Relaxed structures from a DFT study of Se substituting for Cu at the Σ5 (310)[001] symmetric tilt grain boundary in fcc Cu; one Se atom per 0.20 nm² of boundary, pulled along its normal at 0 K with the lateral lattice held, 40-site bicrystal 3.6 Å across at its narrowest with boundaries 12 Å apart

They can include metastable forms, forms that only their symmetry keeps from distorting, and reference structures, such as a clean host or a free molecule. Many lattices were held, and may come from another functional. Learned potentials proposed many of the starting structures, and made any amorphous part.

A periodic cell (38 Cu and 2 Se atoms), relaxed in r2SCAN with the lattice held, which leaves a compressive stress of 3.6 GPa along z:
40
Lattice="3.5828 0 0 0 5.6649 0 0 0 23.3143" pbc="T T T"
Se 0.889 3.216 1.099
Cu 2.682 1.305 1.588
Cu 0.889 5.395 2.15
Cu 2.68 3.692 2.773
Cu 0.889 1.936 3.333
Cu 2.68 0.278 3.877
Cu 0.889 4.251 4.446
Cu 2.68 2.55 4.992
Cu 0.889 0.85 5.563
Cu 2.681 4.816 6.108
Cu 0.89 3.116 6.679
Cu 2.681 1.416 7.225
Cu 0.89 5.388 7.794
Cu 2.682 3.73 8.338
Cu 0.891 1.974 8.898
Cu 2.682 0.271 9.522
Cu 0.892 4.362 10.084
Se 2.683 2.451 10.572
Cu 2.685 4.709 11.72
Cu 0.894 0.717 12.018
Cu 2.686 2.449 12.89
Cu 0.895 4.186 13.321
Cu 2.686 0.211 13.857
Cu 0.895 1.898 14.436
Cu 2.686 3.643 15.006
Cu 0.895 5.34 15.557
Cu 2.686 1.379 16.098
Cu 0.895 3.095 16.666
Cu 2.686 4.808 17.218
Cu 0.895 0.858 17.769
Cu 2.686 2.571 18.321
Cu 0.894 4.287 18.889
Cu 2.685 0.327 19.43
Cu 0.894 2.024 19.98
Cu 2.685 3.768 20.551
Cu 0.893 5.455 21.13
Cu 2.684 1.481 21.666
Cu 0.893 3.217 22.096
Cu 2.683 4.949 22.969
Cu 0.892 0.958 23.267

A periodic cell (38 Cu and 2 Se atoms), relaxed in r2SCAN with the lattice held, which leaves a tensile stress of 2.0 GPa along z:
40
Lattice="3.5828 0 0 0 5.6649 0 0 0 24.0137" pbc="T T T"
Se 0.89 3.167 1.122
Cu 2.684 1.271 1.651
Cu 0.892 5.353 2.236
Cu 2.683 3.646 2.878
Cu 0.892 1.904 3.448
Cu 2.683 0.25 3.995
Cu 0.891 4.227 4.583
Cu 2.683 2.536 5.146
Cu 0.891 0.843 5.732
Cu 2.683 4.822 6.29
Cu 0.892 3.13 6.877
Cu 2.683 1.438 7.44
Cu 0.892 5.415 8.028
Cu 2.683 3.762 8.574
Cu 0.892 2.018 9.147
Cu 2.683 0.311 9.788
Cu 0.892 4.394 10.371
Se 2.683 2.498 10.9
Cu 2.684 4.767 12.069
Cu 0.893 0.765 12.459
Cu 2.685 2.497 13.273
Cu 0.893 4.23 13.74
Cu 2.685 0.245 14.285
Cu 0.893 1.937 14.878
Cu 2.685 3.662 15.458
Cu 0.894 5.359 16.033
Cu 2.685 1.391 16.585
Cu 0.894 3.101 17.167
Cu 2.685 4.806 17.73
Cu 0.894 0.853 18.305
Cu 2.685 2.558 18.868
Cu 0.894 4.268 19.45
Cu 2.685 0.299 20.002
Cu 0.893 1.996 20.578
Cu 2.684 3.722 21.158
Cu 0.893 5.415 21.752
Cu 2.684 1.429 22.297
Cu 0.893 3.162 22.763
Cu 2.685 4.894 23.578
Cu 0.893 0.893 23.968

A periodic cell (38 Cu and 2 Se atoms), relaxed in r2SCAN with the lattice held, which leaves a tensile stress of 6.6 GPa along z:
40
Lattice="3.5828 0 0 0 5.6649 0 0 0 24.7131" pbc="T T T"
Se 0.905 3.127 1.145
Cu 2.692 1.269 1.721
Cu 0.904 5.33 2.321
Cu 2.698 3.621 2.984
Cu 0.907 1.886 3.569
Cu 2.698 0.234 4.112
Cu 0.907 4.217 4.721
Cu 2.699 2.53 5.299
Cu 0.907 0.843 5.901
Cu 2.699 4.831 6.467
Cu 0.907 3.145 7.069
Cu 2.699 1.458 7.646
Cu 0.907 5.44 8.256
Cu 2.698 3.788 8.799
Cu 0.906 2.053 9.384
Cu 2.695 0.344 10.048
Cu 0.901 4.405 10.646
Se 2.697 2.547 11.223
Cu 2.683 4.822 12.421
Cu 0.888 0.808 12.932
Cu 2.678 2.542 13.661
Cu 0.888 4.266 14.164
Cu 2.678 0.276 14.722
Cu 0.886 1.975 15.329
Cu 2.677 3.684 15.916
Cu 0.885 5.381 16.511
Cu 2.676 1.408 17.075
Cu 0.884 3.114 17.668
Cu 2.676 4.814 18.243
Cu 0.885 0.858 18.837
Cu 2.676 2.557 19.411
Cu 0.885 4.264 20.005
Cu 2.677 0.291 20.569
Cu 0.886 1.988 21.165
Cu 2.678 3.697 21.752
Cu 0.887 5.396 22.358
Cu 2.68 1.406 22.915
Cu 0.888 3.131 23.42
Cu 2.68 4.865 24.149
Cu 0.892 0.85 24.659

A periodic cell (38 Cu and 2 Se atoms), relaxed in r2SCAN with the lattice held, which leaves a tensile stress of 10.0 GPa along z:
40
Lattice="3.5828 0 0 0 5.6649 0 0 0 25.4126" pbc="T T T"
Se 0.905 3.063 1.177
Cu 2.696 1.265 1.807
Cu 0.908 5.301 2.415
Cu 2.701 3.597 3.098
Cu 0.91 1.868 3.697
Cu 2.701 0.216 4.232
Cu 0.911 4.204 4.864
Cu 2.702 2.52 5.452
Cu 0.911 0.841 6.069
Cu 2.703 4.838 6.642
Cu 0.911 3.159 7.259
Cu 2.703 1.476 7.847
Cu 0.91 5.464 8.478
Cu 2.701 3.812 9.013
Cu 0.91 2.081 9.612
Cu 2.699 0.376 10.295
Cu 0.905 4.411 10.903
Se 2.697 2.612 11.534
Cu 2.682 4.862 12.783
Cu 0.888 0.835 13.406
Cu 2.679 2.573 14.053
Cu 0.887 4.288 14.597
Cu 2.678 0.3 15.165
Cu 0.886 2.004 15.782
Cu 2.677 3.7 16.376
Cu 0.885 5.395 16.991
Cu 2.676 1.418 17.565
Cu 0.884 3.119 18.171
Cu 2.676 4.814 18.756
Cu 0.884 0.855 19.368
Cu 2.676 2.549 19.954
Cu 0.884 4.251 20.559
Cu 2.676 0.274 21.134
Cu 0.886 1.97 21.749
Cu 2.678 3.666 22.343
Cu 0.887 5.371 22.959
Cu 2.679 1.383 23.527
Cu 0.888 3.099 24.071
Cu 2.68 4.837 24.719
Cu 0.892 0.812 25.341

A periodic cell (38 Cu and 2 Se atoms), relaxed in r2SCAN with the lattice held, which leaves a tensile stress of 12.1 GPa along z:
40
Lattice="3.5828 0 0 0 5.6649 0 0 0 26.112" pbc="T T T"
Se 0.91 2.957 1.229
Cu 2.701 1.253 1.919
Cu 0.912 5.264 2.558
Cu 2.705 3.575 3.235
Cu 0.914 1.852 3.838
Cu 2.705 0.195 4.371
Cu 0.914 4.19 5.021
Cu 2.705 2.508 5.612
Cu 0.914 0.838 6.238
Cu 2.705 4.841 6.822
Cu 0.914 3.171 7.448
Cu 2.705 1.489 8.039
Cu 0.913 5.483 8.688
Cu 2.705 3.826 9.222
Cu 0.913 2.103 9.825
Cu 2.703 0.412 10.502
Cu 0.91 4.423 11.14
Se 2.701 2.717 11.828
Cu 2.683 4.867 13.202
Cu 0.89 0.839 13.917
Cu 2.682 2.582 14.471
Cu 0.89 4.286 15.06
Cu 2.681 0.308 15.637
Cu 0.889 2.019 16.259
Cu 2.68 3.707 16.859
Cu 0.888 5.401 17.484
Cu 2.68 1.422 18.066
Cu 0.888 3.121 18.68
Cu 2.68 4.814 19.275
Cu 0.888 0.851 19.897
Cu 2.68 2.544 20.492
Cu 0.889 4.243 21.106
Cu 2.68 0.264 21.688
Cu 0.889 1.958 22.313
Cu 2.681 3.646 22.913
Cu 0.89 5.358 23.536
Cu 2.682 1.38 24.113
Cu 0.891 3.084 24.7
Cu 2.682 4.827 25.257
Cu 0.892 0.801 25.971

A periodic cell (38 Cu and 2 Se atoms), relaxed in r2SCAN with the lattice held, which leaves a tensile stress of 12.2 GPa along z:
40
Lattice="3.5828 0 0 0 5.6649 0 0 0 26.2869" pbc="T T T"
Se 0.914 2.907 1.248
Cu 2.707 1.242 1.959
Cu 0.918 5.251 2.61
Cu 2.711 3.568 3.266
Cu 0.919 1.848 3.872
Cu 2.711 0.187 4.408
Cu 0.92 4.183 5.057
Cu 2.711 2.502 5.646
Cu 0.92 0.835 6.272
Cu 2.711 4.839 6.859
Cu 0.92 3.173 7.484
Cu 2.711 1.492 8.073
Cu 0.919 5.488 8.723
Cu 2.71 3.826 9.261
Cu 0.919 2.107 9.865
Cu 2.709 0.423 10.521
Cu 0.915 4.432 11.172
Se 2.705 2.766 11.881
Cu 2.677 4.85 13.334
Cu 0.885 0.83 14.056
Cu 2.677 2.573 14.589
Cu 0.885 4.274 15.186
Cu 2.675 0.301 15.763
Cu 0.884 2.015 16.386
Cu 2.675 3.703 16.986
Cu 0.883 5.398 17.611
Cu 2.675 1.42 18.192
Cu 0.884 3.119 18.808
Cu 2.675 4.814 19.402
Cu 0.884 0.851 20.024
Cu 2.676 2.545 20.619
Cu 0.885 4.244 21.234
Cu 2.677 0.267 21.816
Cu 0.887 1.962 22.441
Cu 2.679 3.649 23.04
Cu 0.888 5.364 23.664
Cu 2.681 1.391 24.241
Cu 0.89 3.092 24.838
Cu 2.681 4.835 25.371
Cu 0.891 0.815 26.093

A periodic cell (38 Cu and 2 Se atoms), relaxed in PBEsol with the lattice held, which leaves a compressive stress of 3.1 GPa along z:
40
Lattice="3.5692 0 0 0 5.6434 0 0 0 23.2259" pbc="T T T"
Se 0.893 3.189 1.087
Cu 2.678 1.307 1.576
Cu 0.893 5.367 2.126
Cu 2.678 3.677 2.742
Cu 0.893 1.928 3.309
Cu 2.678 0.272 3.853
Cu 0.893 4.231 4.415
Cu 2.678 2.536 4.965
Cu 0.893 0.844 5.534
Cu 2.678 4.793 6.077
Cu 0.893 3.101 6.647
Cu 2.678 1.406 7.197
Cu 0.893 5.365 7.758
Cu 2.678 3.709 8.302
Cu 0.894 1.961 8.869
Cu 2.678 0.27 9.486
Cu 0.893 4.331 10.036
Se 2.677 2.449 10.524
Cu 2.677 4.698 11.66
Cu 0.892 0.736 11.923
Cu 2.677 2.442 12.827
Cu 0.893 4.17 13.246
Cu 2.677 0.213 13.787
Cu 0.893 1.891 14.367
Cu 2.678 3.631 14.936
Cu 0.893 5.319 15.482
Cu 2.678 1.373 16.025
Cu 0.893 3.081 16.592
Cu 2.678 4.787 17.144
Cu 0.893 0.849 17.693
Cu 2.678 2.556 18.245
Cu 0.893 4.264 18.812
Cu 2.678 0.318 19.355
Cu 0.893 2.005 19.901
Cu 2.678 3.745 20.47
Cu 0.893 5.423 21.051
Cu 2.678 1.466 21.591
Cu 0.893 3.195 22.01
Cu 2.678 4.901 22.915
Cu 0.893 0.939 23.177

A periodic cell (38 Cu and 2 Se atoms), relaxed in PBEsol with the lattice held, which leaves a tensile stress of 2.6 GPa along z:
40
Lattice="3.5692 0 0 0 5.6434 0 0 0 23.9227" pbc="T T T"
Se 0.884 3.151 1.108
Cu 2.669 1.278 1.639
Cu 0.885 5.332 2.213
Cu 2.669 3.635 2.845
Cu 0.885 1.901 3.422
Cu 2.67 0.249 3.971
Cu 0.885 4.212 4.552
Cu 2.67 2.525 5.119
Cu 0.885 0.839 5.703
Cu 2.669 4.801 6.259
Cu 0.885 3.116 6.843
Cu 2.669 1.429 7.41
Cu 0.885 5.392 7.991
Cu 2.67 3.74 8.54
Cu 0.885 2.005 9.116
Cu 2.67 0.309 9.75
Cu 0.885 4.363 10.324
Se 2.669 2.49 10.853
Cu 2.67 4.758 12.007
Cu 0.885 0.787 12.363
Cu 2.669 2.494 13.21
Cu 0.885 4.22 13.662
Cu 2.669 0.251 14.212
Cu 0.885 1.933 14.809
Cu 2.669 3.655 15.387
Cu 0.885 5.343 15.956
Cu 2.669 1.389 16.512
Cu 0.885 3.092 17.092
Cu 2.669 4.79 17.656
Cu 0.885 0.849 18.228
Cu 2.669 2.548 18.792
Cu 0.885 4.251 19.373
Cu 2.669 0.297 19.928
Cu 0.884 1.985 20.498
Cu 2.669 3.706 21.075
Cu 0.885 5.389 21.673
Cu 2.669 1.42 22.223
Cu 0.885 3.146 22.675
Cu 2.669 4.853 23.52
Cu 0.885 0.881 23.878

A periodic cell (38 Cu and 2 Se atoms), relaxed in PBEsol with the lattice held, which leaves a tensile stress of 7.3 GPa along z:
40
Lattice="3.5692 0 0 0 5.6434 0 0 0 24.6194" pbc="T T T"
Se 0.883 3.107 1.132
Cu 2.668 1.264 1.711
Cu 0.884 5.3 2.301
Cu 2.668 3.599 2.955
Cu 0.884 1.874 3.544
Cu 2.668 0.224 4.091
Cu 0.884 4.191 4.692
Cu 2.668 2.509 5.274
Cu 0.883 0.83 5.874
Cu 2.668 4.802 6.439
Cu 0.883 3.122 7.039
Cu 2.668 1.44 7.621
Cu 0.883 5.407 8.221
Cu 2.668 3.758 8.769
Cu 0.883 2.033 9.358
Cu 2.668 0.332 10.011
Cu 0.883 4.369 10.602
Se 2.668 2.526 11.181
Cu 2.668 4.806 12.357
Cu 0.884 0.824 12.83
Cu 2.668 2.533 13.599
Cu 0.884 4.252 14.085
Cu 2.669 0.277 14.646
Cu 0.884 1.965 15.258
Cu 2.669 3.672 15.843
Cu 0.884 5.358 16.434
Cu 2.669 1.399 17.001
Cu 0.884 3.097 17.594
Cu 2.669 4.79 18.17
Cu 0.884 0.845 18.762
Cu 2.669 2.537 19.338
Cu 0.884 4.235 19.931
Cu 2.669 0.276 20.499
Cu 0.884 1.963 21.09
Cu 2.669 3.669 21.674
Cu 0.884 5.358 22.286
Cu 2.669 1.382 22.848
Cu 0.884 3.101 23.333
Cu 2.669 4.81 24.102
Cu 0.884 0.827 24.575

A periodic cell (38 Cu and 2 Se atoms), relaxed in PBEsol with the lattice held, which leaves a tensile stress of 10.9 GPa along z:
40
Lattice="3.5692 0 0 0 5.6434 0 0 0 25.3162" pbc="T T T"
Se 0.883 3.055 1.155
Cu 2.668 1.263 1.79
Cu 0.883 5.272 2.393
Cu 2.668 3.572 3.071
Cu 0.883 1.853 3.668
Cu 2.668 0.204 4.211
Cu 0.883 4.176 4.834
Cu 2.668 2.497 5.427
Cu 0.883 0.824 6.042
Cu 2.668 4.803 6.614
Cu 0.883 3.131 7.229
Cu 2.668 1.451 7.822
Cu 0.883 5.423 8.446
Cu 2.668 3.775 8.987
Cu 0.883 2.056 9.586
Cu 2.668 0.354 10.263
Cu 0.883 4.362 10.867
Se 2.668 2.57 11.501
Cu 2.668 4.842 12.713
Cu 0.883 0.851 13.304
Cu 2.667 2.566 13.99
Cu 0.883 4.276 14.513
Cu 2.667 0.299 15.085
Cu 0.883 1.993 15.709
Cu 2.668 3.685 16.3
Cu 0.883 5.37 16.91
Cu 2.668 1.407 17.489
Cu 0.883 3.1 18.094
Cu 2.667 4.786 18.68
Cu 0.883 0.838 19.29
Cu 2.667 2.524 19.878
Cu 0.883 4.218 20.483
Cu 2.667 0.254 21.062
Cu 0.883 1.938 21.671
Cu 2.667 3.631 22.263
Cu 0.882 5.325 22.887
Cu 2.667 1.349 23.458
Cu 0.882 3.058 23.981
Cu 2.667 4.775 24.667
Cu 0.882 0.783 25.259

A periodic cell (38 Cu and 2 Se atoms), relaxed in PBEsol with the lattice held, which leaves a tensile stress of 13.4 GPa along z:
40
Lattice="3.5692 0 0 0 5.6434 0 0 0 26.013" pbc="T T T"
Se 0.886 2.983 1.196
Cu 2.67 1.267 1.887
Cu 0.886 5.25 2.512
Cu 2.671 3.557 3.201
Cu 0.886 1.843 3.804
Cu 2.671 0.19 4.342
Cu 0.886 4.166 4.986
Cu 2.67 2.486 5.585
Cu 0.885 0.819 6.209
Cu 2.67 4.804 6.793
Cu 0.885 3.136 7.417
Cu 2.67 1.457 8.017
Cu 0.885 5.433 8.66
Cu 2.67 3.781 9.198
Cu 0.885 2.066 9.8
Cu 2.67 0.373 10.493
Cu 0.885 4.355 11.115
Se 2.669 2.638 11.807
Cu 2.67 4.857 13.096
Cu 0.885 0.855 13.797
Cu 2.67 2.581 14.394
Cu 0.885 4.281 14.96
Cu 2.67 0.31 15.544
Cu 0.885 2.011 16.172
Cu 2.67 3.695 16.77
Cu 0.886 5.379 17.395
Cu 2.67 1.416 17.982
Cu 0.885 3.106 18.597
Cu 2.67 4.791 19.193
Cu 0.886 0.841 19.816
Cu 2.67 2.525 20.413
Cu 0.886 4.216 21.028
Cu 2.671 0.252 21.614
Cu 0.886 1.937 22.24
Cu 2.67 3.62 22.838
Cu 0.886 5.321 23.466
Cu 2.671 1.352 24.049
Cu 0.886 3.05 24.618
Cu 2.671 4.775 25.209
Cu 0.887 0.773 25.913

A periodic cell (38 Cu and 2 Se atoms), relaxed in PBEsol with the lattice held, which leaves a tensile stress of 13.9 GPa along z:
40
Lattice="3.5692 0 0 0 5.6434 0 0 0 26.3614" pbc="T T T"
Se 0.886 2.917 1.239
Cu 2.671 1.264 1.966
Cu 0.886 5.236 2.612
Cu 2.671 3.554 3.286
Cu 0.886 1.845 3.885
Cu 2.671 0.187 4.427
Cu 0.886 4.165 5.077
Cu 2.671 2.486 5.674
Cu 0.887 0.823 6.3
Cu 2.671 4.809 6.889
Cu 0.886 3.146 7.515
Cu 2.671 1.468 8.112
Cu 0.886 5.445 8.762
Cu 2.671 3.787 9.302
Cu 0.887 2.078 9.904
Cu 2.672 0.394 10.575
Cu 0.888 4.369 11.224
Se 2.671 2.715 11.949
Cu 2.67 4.839 13.345
Cu 0.886 0.842 14.081
Cu 2.67 2.571 14.625
Cu 0.886 4.265 15.217
Cu 2.671 0.305 15.802
Cu 0.886 2.009 16.431
Cu 2.671 3.691 17.03
Cu 0.886 5.377 17.657
Cu 2.67 1.415 18.244
Cu 0.885 3.107 18.863
Cu 2.67 4.793 19.461
Cu 0.885 0.842 20.084
Cu 2.67 2.528 20.683
Cu 0.886 4.22 21.301
Cu 2.67 0.258 21.889
Cu 0.886 1.944 22.515
Cu 2.67 3.626 23.114
Cu 0.885 5.33 23.743
Cu 2.67 1.37 24.328
Cu 0.885 3.063 24.921
Cu 2.67 4.792 25.464
Cu 0.886 0.795 26.201

A periodic cell (38 Cu and 2 Se atoms), relaxed in RPBE with the lattice held, which leaves a compressive stress of 2.4 GPa along z:
40
Lattice="3.6801 0 0 0 5.8187 0 0 0 23.9472" pbc="T T T"
Se 0.915 3.29 1.135
Cu 2.756 1.337 1.629
Cu 0.916 5.534 2.196
Cu 2.756 3.785 2.836
Cu 0.916 1.978 3.42
Cu 2.756 0.275 3.975
Cu 0.916 4.357 4.556
Cu 2.756 2.612 5.121
Cu 0.916 0.867 5.71
Cu 2.756 4.942 6.267
Cu 0.916 3.197 6.857
Cu 2.755 1.452 7.421
Cu 0.916 5.533 8.003
Cu 2.756 3.831 8.559
Cu 0.915 2.024 9.142
Cu 2.756 0.275 9.782
Cu 0.916 4.472 10.349
Se 2.754 2.518 10.843
Cu 2.757 4.835 12.029
Cu 0.918 0.729 12.324
Cu 2.758 2.509 13.223
Cu 0.918 4.293 13.669
Cu 2.758 0.214 14.222
Cu 0.918 1.946 14.816
Cu 2.758 3.736 15.4
Cu 0.918 5.48 15.971
Cu 2.758 1.412 16.527
Cu 0.918 3.174 17.11
Cu 2.758 4.932 17.678
Cu 0.918 0.876 18.248
Cu 2.758 2.634 18.815
Cu 0.918 4.395 19.398
Cu 2.758 0.327 19.955
Cu 0.917 2.071 20.526
Cu 2.757 3.862 21.11
Cu 0.918 5.594 21.703
Cu 2.757 1.516 22.256
Cu 0.917 3.3 22.703
Cu 2.757 5.08 23.602
Cu 0.916 0.974 23.896

A periodic cell (38 Cu and 2 Se atoms), relaxed in RPBE with the lattice held, which leaves a tensile stress of 2.0 GPa along z:
40
Lattice="3.6801 0 0 0 5.8187 0 0 0 24.6656" pbc="T T T"
Se 0.914 3.243 1.159
Cu 2.754 1.31 1.695
Cu 0.914 5.497 2.284
Cu 2.754 3.742 2.942
Cu 0.914 1.949 3.538
Cu 2.754 0.25 4.095
Cu 0.914 4.335 4.697
Cu 2.754 2.599 5.279
Cu 0.914 0.861 5.884
Cu 2.754 4.949 6.454
Cu 0.914 3.211 7.059
Cu 2.754 1.474 7.641
Cu 0.914 5.56 8.244
Cu 2.754 3.861 8.799
Cu 0.914 2.068 9.395
Cu 2.754 0.313 10.054
Cu 0.914 4.499 10.643
Se 2.754 2.567 11.179
Cu 2.755 4.897 12.387
Cu 0.915 0.782 12.783
Cu 2.755 2.561 13.616
Cu 0.915 4.342 14.098
Cu 2.755 0.252 14.661
Cu 0.915 1.991 15.272
Cu 2.755 3.762 15.865
Cu 0.915 5.506 16.459
Cu 2.755 1.43 17.028
Cu 0.915 3.187 17.625
Cu 2.755 4.937 18.205
Cu 0.915 0.878 18.798
Cu 2.755 2.629 19.378
Cu 0.915 4.385 19.975
Cu 2.755 0.309 20.544
Cu 0.915 2.053 21.139
Cu 2.755 3.824 21.732
Cu 0.915 5.562 22.342
Cu 2.755 1.472 22.905
Cu 0.915 3.253 23.388
Cu 2.754 5.032 24.221
Cu 0.914 0.916 24.616

A periodic cell (38 Cu and 2 Se atoms), relaxed in RPBE with the lattice held, which leaves a tensile stress of 5.4 GPa along z:
40
Lattice="3.6801 0 0 0 5.8187 0 0 0 25.384" pbc="T T T"
Se 0.918 3.191 1.183
Cu 2.759 1.304 1.767
Cu 0.919 5.466 2.371
Cu 2.759 3.71 3.052
Cu 0.919 1.927 3.662
Cu 2.76 0.228 4.213
Cu 0.919 4.32 4.838
Cu 2.759 2.587 5.434
Cu 0.919 0.856 6.056
Cu 2.759 4.954 6.634
Cu 0.919 3.223 7.256
Cu 2.759 1.49 7.852
Cu 0.919 5.581 8.476
Cu 2.759 3.883 9.028
Cu 0.919 2.099 9.638
Cu 2.759 0.343 10.319
Cu 0.919 4.505 10.921
Se 2.759 2.619 11.508
Cu 2.758 4.944 12.748
Cu 0.918 0.817 13.269
Cu 2.758 2.598 14.013
Cu 0.918 4.37 14.535
Cu 2.758 0.275 15.107
Cu 0.918 2.02 15.732
Cu 2.758 3.775 16.334
Cu 0.918 5.519 16.948
Cu 2.758 1.438 17.529
Cu 0.918 3.19 18.139
Cu 2.758 4.936 18.73
Cu 0.918 0.873 19.344
Cu 2.758 2.618 19.935
Cu 0.918 4.37 20.544
Cu 2.758 0.29 21.126
Cu 0.918 2.033 21.74
Cu 2.758 3.788 22.342
Cu 0.918 5.533 22.966
Cu 2.758 1.438 23.54
Cu 0.918 3.21 24.06
Cu 2.759 4.991 24.807
Cu 0.918 0.864 25.326

A periodic cell (38 Cu and 2 Se atoms), relaxed in RPBE with the lattice held, which leaves a tensile stress of 7.9 GPa along z:
40
Lattice="3.6801 0 0 0 5.8187 0 0 0 26.1024" pbc="T T T"
Se 0.915 3.116 1.223
Cu 2.756 1.308 1.857
Cu 0.916 5.44 2.478
Cu 2.756 3.69 3.179
Cu 0.915 1.914 3.799
Cu 2.756 0.214 4.342
Cu 0.916 4.311 4.989
Cu 2.756 2.58 5.597
Cu 0.916 0.856 6.232
Cu 2.756 4.961 6.819
Cu 0.916 3.238 7.455
Cu 2.756 1.507 8.062
Cu 0.916 5.605 8.71
Cu 2.756 3.904 9.252
Cu 0.916 2.127 9.873
Cu 2.756 0.376 10.575
Cu 0.916 4.507 11.192
Se 2.756 2.697 11.828
Cu 2.756 4.984 13.129
Cu 0.916 0.845 13.775
Cu 2.756 2.631 14.422
Cu 0.916 4.392 14.988
Cu 2.756 0.3 15.571
Cu 0.915 2.051 16.205
Cu 2.756 3.792 16.815
Cu 0.915 5.535 17.446
Cu 2.756 1.45 18.039
Cu 0.916 3.199 18.658
Cu 2.756 4.94 19.261
Cu 0.916 0.872 19.891
Cu 2.756 2.614 20.494
Cu 0.916 4.362 21.115
Cu 2.756 0.278 21.705
Cu 0.916 2.019 22.337
Cu 2.756 3.761 22.947
Cu 0.916 5.511 23.582
Cu 2.756 1.42 24.163
Cu 0.916 3.181 24.729
Cu 2.756 4.967 25.378
Cu 0.916 0.829 26.024

A periodic cell (38 Cu and 2 Se atoms), relaxed in RPBE with the lattice held, which leaves a tensile stress of 8.9 GPa along z:
40
Lattice="3.6801 0 0 0 5.8187 0 0 0 26.8208" pbc="T T T"
Se 0.913 2.956 1.311
Cu 2.753 1.278 1.997
Cu 0.913 5.402 2.665
Cu 2.754 3.674 3.325
Cu 0.913 1.906 3.948
Cu 2.753 0.192 4.501
Cu 0.914 4.294 5.159
Cu 2.753 2.567 5.762
Cu 0.913 0.854 6.4
Cu 2.753 4.963 7.005
Cu 0.914 3.25 7.643
Cu 2.753 1.523 8.245
Cu 0.914 5.624 8.904
Cu 2.753 3.911 9.457
Cu 0.914 2.143 10.081
Cu 2.753 0.415 10.738
Cu 0.913 4.54 11.408
Se 2.753 2.865 12.094
Cu 2.753 4.974 13.59
Cu 0.913 0.841 14.328
Cu 2.753 2.631 14.878
Cu 0.913 4.378 15.482
Cu 2.754 0.299 16.072
Cu 0.913 2.061 16.713
Cu 2.754 3.799 17.327
Cu 0.914 5.54 17.963
Cu 2.753 1.456 18.559
Cu 0.914 3.203 19.186
Cu 2.753 4.945 19.795
Cu 0.914 0.877 20.431
Cu 2.753 2.619 21.04
Cu 0.913 4.366 21.668
Cu 2.753 0.282 22.263
Cu 0.913 2.023 22.9
Cu 2.753 3.759 23.514
Cu 0.913 5.522 24.154
Cu 2.753 1.443 24.744
Cu 0.912 3.19 25.349
Cu 2.753 4.98 25.898
Cu 0.913 0.847 26.636
